Crystal record: LaCoCuSi2 (P4/nmm)

LaCoCuSi2 was built from LaNiCuSi2 (P4/nmm; itself a constructed crystal) by replacing Ni by Co.

How was it computed?
r2SCAN: meta-GGA DFT (VASP), gave the structure
PBEsol: plane-wave DFT (VASP), relaxed for itself
PET-OMat-S: machine-learned potential, relaxed for itself

Computing times, on virtual CPUs of a shared AMD EPYC server
Method | k-points | One run
r2SCAN (VASP) | 7×7×3 | not given
r2SCAN (GPAW) | 7×7×3 | 22 min on 8 CPUs
PBEsol (VASP) | 7×7×3 | not given
LAK (VASP) | 7×7×3 | not given
OFR2 (VASP) | 7×7×3 | not given
PET-OMat-S | n/a | under 1 s on 1 CPU
PBEsol+DMFT (w2dynamics) | 8×8×4 | not given
One run is the wall time to compute the 10-atom cell from scratch, at fixed geometry with those k-points, plus any analysis of its bands, orbitals and charges, which differs between methods. DMFT's k-points and times are for primitive cells, which can have fewer atoms, and one run covers its bands and all the iterations of its loop.

The properties listed below are for a state with no moment on Co. The density of states is a broadened average over interpolated bands, and can be 20% or more from the value at the Fermi level itself.

Where are the atoms?
The crystal is tetragonal (P4/nmm). Its primitive cell in fractional coordinates:
a, b, c = 4.121, 4.121, 9.664 Å; α, β, γ = 90°, 90°, 90°
Si 0 0 0.5
Si 0.5 0.5 0.5
Si 0.5 0 0.8593
Si 0 0.5 0.1407
Co 0.5 0 0.6175
Co 0 0.5 0.3825
Cu 0 0 0
Cu 0.5 0.5 0
La 0.5 0 0.2525
La 0 0.5 0.7475

What is known of its stability?
At 0 K, PET-OMat-S finds no imaginary vibration in a supercell of 40 atoms.

What does the calculation predict?
Formation energy (eV/atom): r2SCAN gives −0.589, PBEsol gives −0.675, PET-OMat-S gives −0.620
Volume per atom (Å³): r2SCAN gives 16.41, PBEsol gives 16.02, PET-OMat-S gives 16.55
Bulk modulus (GPa): PET-OMat-S gives 111
Density of states within 0.4 eV of E_F (states/eV per atom): r2SCAN gives 0.61, PBEsol gives 0.66

It has no band gap in r2SCAN. Dynamical mean-field theory (PBEsol+DMFT in w2dynamics; U = 7.3 eV and J = 0.88 eV on Co d; no 4f states) describes the paramagnet at 600 K. Such results depend on U and J. The paramagnet is a Fermi liquid. It has a mass enhancement of 1.2 and no large unscreened d moment.